Relaxed structures: ScPd2Ga4

A uniaxial stress strained ScPd2Ga4 along [11-20]. Positive strain is tensile. Indices refer to the conventional cell of the ordered crystal (R-3m). The atoms and the rest of the lattice relaxed, so that the only stress is the imposed one.

ScPd2Ga4 (R-3m), -2% uniaxial strain along [11-20], relaxed in r2SCAN:
{"group": "C2/m", "cell": {"a": 7.592, "b": 4.255, "c": 7.645, "beta": 110.02}, "sites": [["Ga", "4i", 0.1096, 0.5, 0.8257], ["Ga", "4i", 0.1295, 0, 0.3979], ["Pd", "4i", 0.246, 0.5, 0.247], ["Sc", "2a", 0, 0, 0]]}

ScPd2Ga4 (R-3m), -2% uniaxial strain along [11-20], relaxed in PBEsol:
{"group": "C2/m", "cell": {"a": 7.568, "b": 4.241, "c": 7.569, "beta": 110.08}, "sites": [["Ga", "4i", 0.1108, 0.5, 0.829], ["Ga", "4i", 0.1293, 0, 0.3978], ["Pd", "4i", 0.2448, 0.5, 0.2441], ["Sc", "2a", 0, 0, 0]]}

ScPd2Ga4 (R-3m), -2% uniaxial strain along [11-20], relaxed in HSE06:
{"group": "C2/m", "cell": {"a": 7.616, "b": 4.267, "c": 7.641, "beta": 109.97}, "sites": [["Ga", "4i", 0.1093, 0.5, 0.8234], ["Ga", "4i", 0.1291, 0, 0.3981], ["Pd", "4i", 0.2442, 0.5, 0.2448], ["Sc", "2a", 0, 0, 0]]}

ScPd2Ga4 (R-3m), -2% uniaxial strain along [11-20], relaxed in HSE12s:
{"group": "C2/m", "cell": {"a": 7.602, "b": 4.261, "c": 7.668, "beta": 109.87}, "sites": [["Ga", "4i", 0.1083, 0.5, 0.8204], ["Ga", "4i", 0.1292, 0, 0.3982], ["Pd", "4i", 0.2447, 0.5, 0.2465], ["Sc", "2a", 0, 0, 0]]}

ScPd2Ga4 (R-3m), -1% uniaxial strain along [11-20], relaxed in r2SCAN:
{"group": "C2/m", "cell": {"a": 7.555, "b": 4.298, "c": 7.606, "beta": 109.69}, "sites": [["Ga", "4i", 0.1092, 0.5, 0.8262], ["Ga", "4i", 0.1311, 0, 0.3978], ["Pd", "4i", 0.2473, 0.5, 0.2462], ["Sc", "2a", 0, 0, 0]]}

ScPd2Ga4 (R-3m), -1% uniaxial strain along [11-20], relaxed in PBEsol:
{"group": "C2/m", "cell": {"a": 7.53, "b": 4.284, "c": 7.534, "beta": 109.77}, "sites": [["Ga", "4i", 0.1103, 0.5, 0.8292], ["Ga", "4i", 0.131, 0, 0.3977], ["Pd", "4i", 0.2462, 0.5, 0.2435], ["Sc", "2a", 0, 0, 0]]}

ScPd2Ga4 (R-3m), -1% uniaxial strain along [11-20], relaxed in HSE06:
{"group": "C2/m", "cell": {"a": 7.58, "b": 4.311, "c": 7.605, "beta": 109.7}, "sites": [["Ga", "4i", 0.1087, 0.5, 0.8241], ["Ga", "4i", 0.1308, 0, 0.398], ["Pd", "4i", 0.246, 0.5, 0.2441], ["Sc", "2a", 0, 0, 0]]}

ScPd2Ga4 (R-3m), -1% uniaxial strain along [11-20], relaxed in HSE12s:
{"group": "C2/m", "cell": {"a": 7.565, "b": 4.304, "c": 7.63, "beta": 109.57}, "sites": [["Ga", "4i", 0.1078, 0.5, 0.8211], ["Ga", "4i", 0.1309, 0, 0.3981], ["Pd", "4i", 0.2465, 0.5, 0.2458], ["Sc", "2a", 0, 0, 0]]}

ScPd2Ga4 (R-3m), +1% uniaxial strain along [11-20], relaxed in r2SCAN:
{"group": "C2/m", "cell": {"a": 7.488, "b": 4.385, "c": 7.534, "beta": 109.01}, "sites": [["Ga", "4i", 0.1086, 0.5, 0.827], ["Ga", "4i", 0.1339, 0, 0.3977], ["Pd", "4i", 0.2496, 0.5, 0.2449], ["Sc", "2a", 0, 0, 0]]}

ScPd2Ga4 (R-3m), +1% uniaxial strain along [11-20], relaxed in PBEsol:
{"group": "C2/m", "cell": {"a": 7.461, "b": 4.37, "c": 7.468, "beta": 109.14}, "sites": [["Ga", "4i", 0.1094, 0.5, 0.8298], ["Ga", "4i", 0.134, 0, 0.3976], ["Pd", "4i", 0.2489, 0.5, 0.2423], ["Sc", "2a", 0, 0, 0]]}

ScPd2Ga4 (R-3m), +1% uniaxial strain along [11-20], relaxed in HSE06:
{"group": "C2/m", "cell": {"a": 7.508, "b": 4.398, "c": 7.541, "beta": 109.11}, "sites": [["Ga", "4i", 0.1077, 0.5, 0.825], ["Ga", "4i", 0.1343, 0, 0.3979], ["Pd", "4i", 0.2495, 0.5, 0.2429], ["Sc", "2a", 0, 0, 0]]}

ScPd2Ga4 (R-3m), +1% uniaxial strain along [11-20], relaxed in HSE12s:
{"group": "C2/m", "cell": {"a": 7.499, "b": 4.391, "c": 7.561, "beta": 109.04}, "sites": [["Ga", "4i", 0.1067, 0.5, 0.8223], ["Ga", "4i", 0.1343, 0, 0.398], ["Pd", "4i", 0.25, 0, 0.7556], ["Sc", "2a", 0, 0, 0]]}

ScPd2Ga4 (R-3m), +2% uniaxial strain along [11-20], relaxed in r2SCAN:
{"group": "C2/m", "cell": {"a": 7.457, "b": 4.428, "c": 7.501, "beta": 108.69}, "sites": [["Ga", "4i", 0.1083, 0.5, 0.8274], ["Ga", "4i", 0.1351, 0, 0.3977], ["Pd", "4i", 0.2493, 0, 0.7557], ["Sc", "2a", 0, 0, 0]]}

ScPd2Ga4 (R-3m), +2% uniaxial strain along [11-20], relaxed in PBEsol:
{"group": "C2/m", "cell": {"a": 7.429, "b": 4.414, "c": 7.438, "beta": 108.84}, "sites": [["Ga", "4i", 0.1091, 0.5, 0.83], ["Ga", "4i", 0.1353, 0, 0.3976], ["Pd", "4i", 0.2499, 0, 0.7582], ["Sc", "2a", 0, 0, 0]]}

ScPd2Ga4 (R-3m), +2% uniaxial strain along [11-20], relaxed in HSE06:
{"group": "C2/m", "cell": {"a": 7.476, "b": 4.441, "c": 7.513, "beta": 108.84}, "sites": [["Ga", "4i", 0.1072, 0.5, 0.8253], ["Ga", "4i", 0.1358, 0, 0.398], ["Pd", "4i", 0.249, 0, 0.7576], ["Sc", "2a", 0, 0, 0]]}

ScPd2Ga4 (R-3m), +2% uniaxial strain along [11-20], relaxed in HSE12s:
{"group": "C2/m", "cell": {"a": 7.47, "b": 4.435, "c": 7.528, "beta": 108.79}, "sites": [["Ga", "4i", 0.1064, 0.5, 0.823], ["Ga", "4i", 0.1357, 0, 0.398], ["Pd", "4i", 0.2485, 0, 0.7564], ["Sc", "2a", 0, 0, 0]]}

ScPd2Ga4 (R-3m), +2% uniaxial strain along [11-20], other dimensions held, relaxed in r2SCAN:
{"group": "C2/m", "cell": {"a": 7.52, "b": 4.428, "c": 7.57, "beta": 109.34}, "sites": [["Ga", "4i", 0.1077, 0.5, 0.8274], ["Ga", "4i", 0.1353, 0, 0.3978], ["Pd", "4i", 0.2488, 0, 0.7555], ["Sc", "2a", 0, 0, 0]]}

ScPd2Ga4 (R-3m), +2% uniaxial strain along [11-20], other dimensions held, relaxed in PBEsol:
{"group": "C2/m", "cell": {"a": 7.495, "b": 4.414, "c": 7.5, "beta": 109.46}, "sites": [["Ga", "4i", 0.1086, 0.5, 0.8302], ["Ga", "4i", 0.1352, 0, 0.3978], ["Pd", "4i", 0.2496, 0, 0.7583], ["Sc", "2a", 0, 0, 0]]}

ScPd2Ga4 (R-3m), +2% uniaxial strain along [11-20], other dimensions held, relaxed in HSE06:
{"group": "C2/m", "cell": {"a": 7.542, "b": 4.441, "c": 7.573, "beta": 109.39}, "sites": [["Ga", "4i", 0.1069, 0.5, 0.8253], ["Ga", "4i", 0.1355, 0, 0.398], ["Pd", "4i", 0.249, 0, 0.7575], ["Sc", "2a", 0, 0, 0]]}

ScPd2Ga4 (R-3m), +2% uniaxial strain along [11-20], other dimensions held, relaxed in HSE12s:
{"group": "C2/m", "cell": {"a": 7.53, "b": 4.435, "c": 7.595, "beta": 109.3}, "sites": [["Ga", "4i", 0.1059, 0.5, 0.8227], ["Ga", "4i", 0.1356, 0, 0.3981], ["Pd", "4i", 0.2483, 0, 0.756], ["Sc", "2a", 0, 0, 0]]}
